Relaxed structures from a DFT study of atomic N adsorbed on bare TiN(100)

They can include metastable forms and reference structures, such as a clean host or a free molecule. Learned potentials proposed many of the starting structures, and made any amorphous part.

A slab (N53Ti52), relaxed in rev-vdW-DF2 with the first 52 atoms held:
105
Lattice="10.7851 0 0 0 10.7851 0 0 0 23.0322" pbc="T T F"
N 0 0 5.007
Ti 2.074 0.415 5.007
N 4.148 0.829 5.007
Ti 6.222 1.245 5.007
N 8.297 1.659 5.007
Ti 10.37 2.074 5.007
N 1.659 2.489 5.007
Ti 3.733 2.904 5.007
N 5.807 3.319 5.007
Ti 7.881 3.733 5.007
N 9.955 4.148 5.007
Ti 1.245 4.563 5.007
N 3.319 4.978 5.007
Ti 5.393 5.393 5.007
N 7.466 5.807 5.007
Ti 9.54 6.222 5.007
N 0.829 6.637 5.007
Ti 2.904 7.052 5.007
N 4.978 7.466 5.007
Ti 7.052 7.881 5.007
N 9.126 8.297 5.007
Ti 0.415 8.711 5.007
N 2.489 9.126 5.007
Ti 4.563 9.54 5.007
N 6.637 9.955 5.007
Ti 8.711 10.37 5.007
Ti 0 0 7.122
N 2.074 0.415 7.122
Ti 4.148 0.829 7.122
N 6.222 1.245 7.122
Ti 8.297 1.659 7.122
N 10.37 2.074 7.122
Ti 1.659 2.489 7.122
N 3.733 2.904 7.122
Ti 5.807 3.319 7.122
N 7.881 3.733 7.122
Ti 9.955 4.148 7.122
N 1.245 4.563 7.122
Ti 3.319 4.978 7.122
N 5.393 5.393 7.122
Ti 7.466 5.807 7.122
N 9.54 6.222 7.122
Ti 0.829 6.637 7.122
N 2.904 7.052 7.122
Ti 4.978 7.466 7.122
N 7.052 7.881 7.122
Ti 9.126 8.297 7.122
N 0.415 8.711 7.122
Ti 2.489 9.126 7.122
N 4.563 9.54 7.122
Ti 6.637 9.955 7.122
N 8.711 10.37 7.122
N 10.779 -0.001 9.249
Ti 2.067 0.423 9.221
N 4.141 0.833 9.244
Ti 6.216 1.235 9.223
Ti 10.371 2.069 9.224
N 1.658 2.491 9.247
Ti 3.731 2.914 9.224
Ti 7.885 3.731 9.236
N 9.96 4.143 9.247
Ti 1.253 4.562 9.228
Ti 5.395 5.407 9.237
N 7.471 5.806 9.25
Ti 9.541 6.22 9.231
N 0.838 6.637 9.249
Ti 2.914 7.058 9.22
Ti 7.037 7.892 9.249
N 9.122 8.29 9.247
Ti 0.403 8.708 9.23
N 2.483 9.13 9.246
Ti 4.573 9.536 9.223
Ti 8.7 10.359 9.239
N 8.294 1.654 9.255
N 5.807 3.317 9.253
N 3.324 4.984 9.253
N 4.977 7.468 9.273
N 6.636 9.959 9.274
Ti 10.782 0.013 11.241
Ti 4.129 0.838 11.228
Ti 8.294 1.663 11.25
Ti 1.66 2.495 11.241
Ti 5.798 3.31 11.243
Ti 9.976 4.138 11.24
Ti 3.327 4.979 11.247
Ti 7.509 5.713 11.235
Ti 0.843 6.622 11.239
Ti 9.222 8.287 11.235
Ti 2.466 9.138 11.232
Ti 4.958 7.497 11.344
N 4.477 9.599 11.313
Ti 6.608 9.967 11.346
N 2.064 0.428 11.383
N 6.218 1.232 11.393
N 10.375 2.068 11.394
N 3.733 2.913 11.397
N 7.886 3.707 11.408
N 1.253 4.562 11.395
N 5.404 5.392 11.396
N 9.56 6.208 11.395
N 2.917 7.056 11.392
N 7.132 7.826 11.422
N 0.429 8.714 11.409
N 8.712 10.358 11.395
N 6.409 8.31 12.514

A slab (N53Ti52), relaxed in vdW-DF2 with the first 52 atoms held:
105
Lattice="11.0371 0 0 0 11.0371 0 0 0 23.5704" pbc="T T F"
N 0 0 5.124
Ti 2.122 0.424 5.124
N 4.245 0.849 5.124
Ti 6.367 1.274 5.124
N 8.491 1.698 5.124
Ti 10.613 2.122 5.124
N 1.698 2.547 5.124
Ti 3.821 2.972 5.124
N 5.943 3.396 5.124
Ti 8.065 3.821 5.124
N 10.188 4.245 5.124
Ti 1.274 4.67 5.124
N 3.396 5.094 5.124
Ti 5.519 5.519 5.124
N 7.641 5.943 5.124
Ti 9.763 6.367 5.124
N 0.849 6.792 5.124
Ti 2.972 7.217 5.124
N 5.094 7.641 5.124
Ti 7.217 8.065 5.124
N 9.339 8.491 5.124
Ti 0.424 8.915 5.124
N 2.547 9.339 5.124
Ti 4.67 9.763 5.124
N 6.792 10.188 5.124
Ti 8.915 10.613 5.124
Ti 0 0 7.288
N 2.122 0.424 7.288
Ti 4.245 0.849 7.288
N 6.367 1.274 7.288
Ti 8.491 1.698 7.288
N 10.613 2.122 7.288
Ti 1.698 2.547 7.288
N 3.821 2.972 7.288
Ti 5.943 3.396 7.288
N 8.065 3.821 7.288
Ti 10.188 4.245 7.288
N 1.274 4.67 7.288
Ti 3.396 5.094 7.288
N 5.519 5.519 7.288
Ti 7.641 5.943 7.288
N 9.763 6.367 7.288
Ti 0.849 6.792 7.288
N 2.972 7.217 7.288
Ti 5.094 7.641 7.288
N 7.217 8.065 7.288
Ti 9.339 8.491 7.288
N 0.424 8.915 7.288
Ti 2.547 9.339 7.288
N 4.67 9.763 7.288
Ti 6.792 10.188 7.288
N 8.915 10.613 7.288
Ti 2.114 0.434 9.436
Ti 6.361 1.258 9.442
Ti 10.613 2.118 9.439
Ti 3.819 2.983 9.437
Ti 1.283 4.668 9.443
Ti 9.762 6.365 9.448
Ti 2.987 7.225 9.439
Ti 0.412 8.911 9.445
Ti 4.684 9.755 9.448
N 11.03 0 9.476
N 4.238 0.853 9.469
N 8.487 1.693 9.483
N 1.698 2.55 9.472
N 5.943 3.393 9.482
Ti 8.068 3.817 9.452
N 10.193 4.239 9.472
N 3.403 5.101 9.48
Ti 5.523 5.539 9.46
N 7.647 5.941 9.479
N 0.859 6.791 9.476
N 5.094 7.643 9.5
Ti 7.199 8.078 9.467
N 9.336 8.483 9.476
N 2.539 9.344 9.471
N 6.791 10.191 9.501
Ti 8.898 10.6 9.462
Ti 11.03 0.024 11.511
Ti 4.221 0.852 11.495
Ti 8.486 1.711 11.521
Ti 1.701 2.555 11.509
Ti 5.925 3.384 11.513
Ti 10.218 4.234 11.508
Ti 3.405 5.093 11.518
Ti 7.69 5.834 11.508
Ti 0.867 6.771 11.508
Ti 9.452 8.477 11.507
Ti 2.517 9.354 11.499
N 2.109 0.44 11.636
N 10.618 2.117 11.65
N 9.789 6.351 11.649
Ti 5.068 7.667 11.627
N 4.564 9.833 11.562
Ti 6.772 10.209 11.63
N 6.362 1.26 11.654
N 3.82 2.981 11.651
N 8.07 3.795 11.666
N 1.284 4.668 11.65
N 5.529 5.516 11.653
N 2.986 7.221 11.653
N 7.314 7.998 11.695
N 0.437 8.918 11.666
N 8.916 10.602 11.652
N 6.549 8.514 12.775

A slab (N53Ti52), relaxed in RPBE with the first 52 atoms held:
105
Lattice="10.896 0 0 0 10.896 0 0 0 23.2691" pbc="T T F"
N 0 0 5.058
Ti 2.095 0.419 5.058
N 4.191 0.838 5.058
Ti 6.286 1.258 5.058
N 8.382 1.676 5.058
Ti 10.477 2.095 5.058
N 1.676 2.514 5.058
Ti 3.772 2.934 5.058
N 5.867 3.353 5.058
Ti 7.962 3.772 5.058
N 10.057 4.191 5.058
Ti 1.258 4.61 5.058
N 3.353 5.029 5.058
Ti 5.448 5.448 5.058
N 7.543 5.867 5.058
Ti 9.639 6.286 5.058
N 0.838 6.706 5.058
Ti 2.934 7.124 5.058
N 5.029 7.543 5.058
Ti 7.124 7.962 5.058
N 9.22 8.382 5.058
Ti 0.419 8.801 5.058
N 2.514 9.22 5.058
Ti 4.61 9.639 5.058
N 6.706 10.057 5.058
Ti 8.801 10.477 5.058
Ti 0 0 7.195
N 2.095 0.419 7.195
Ti 4.191 0.838 7.195
N 6.286 1.258 7.195
Ti 8.382 1.676 7.195
N 10.477 2.095 7.195
Ti 1.676 2.514 7.195
N 3.772 2.934 7.195
Ti 5.867 3.353 7.195
N 7.962 3.772 7.195
Ti 10.057 4.191 7.195
N 1.258 4.61 7.195
Ti 3.353 5.029 7.195
N 5.448 5.448 7.195
Ti 7.543 5.867 7.195
N 9.639 6.286 7.195
Ti 0.838 6.706 7.195
N 2.934 7.124 7.195
Ti 5.029 7.543 7.195
N 7.124 7.962 7.195
Ti 9.22 8.382 7.195
N 0.419 8.801 7.195
Ti 2.514 9.22 7.195
N 4.61 9.639 7.195
Ti 6.706 10.057 7.195
N 8.801 10.477 7.195
N 10.889 0 9.34
Ti 2.087 0.429 9.318
N 4.184 0.841 9.336
Ti 6.279 1.245 9.322
N 8.379 1.671 9.349
Ti 10.477 2.09 9.322
N 1.675 2.517 9.338
Ti 3.769 2.945 9.321
N 5.867 3.351 9.346
Ti 7.965 3.77 9.335
N 10.062 4.186 9.338
Ti 1.267 4.608 9.325
N 3.359 5.036 9.345
Ti 5.451 5.464 9.338
N 7.548 5.866 9.344
Ti 9.638 6.285 9.329
N 0.847 6.705 9.341
Ti 2.946 7.131 9.318
Ti 7.108 7.974 9.343
N 9.215 8.375 9.341
Ti 0.406 8.797 9.328
N 2.508 9.224 9.338
Ti 4.622 9.633 9.323
Ti 8.788 10.464 9.339
N 5.03 7.545 9.37
N 6.704 10.06 9.371
Ti 10.891 0.017 11.347
Ti 4.169 0.845 11.333
Ti 1.677 2.522 11.346
Ti 5.854 3.344 11.35
Ti 10.082 4.181 11.345
Ti 7.589 5.768 11.344
Ti 0.851 6.687 11.345
Ti 9.322 8.371 11.345
Ti 2.488 9.233 11.336
Ti 8.379 1.683 11.357
Ti 3.361 5.03 11.354
N 4.512 9.704 11.432
N 2.083 0.434 11.506
N 6.282 1.244 11.518
N 10.482 2.09 11.519
N 3.771 2.944 11.521
N 7.967 3.746 11.533
N 1.267 4.609 11.52
N 5.459 5.445 11.52
N 9.662 6.269 11.517
N 2.947 7.129 11.517
Ti 5.008 7.577 11.459
N 0.432 8.804 11.534
Ti 6.675 10.069 11.461
N 8.804 10.467 11.519
N 7.217 7.899 11.581
N 6.457 8.409 12.639
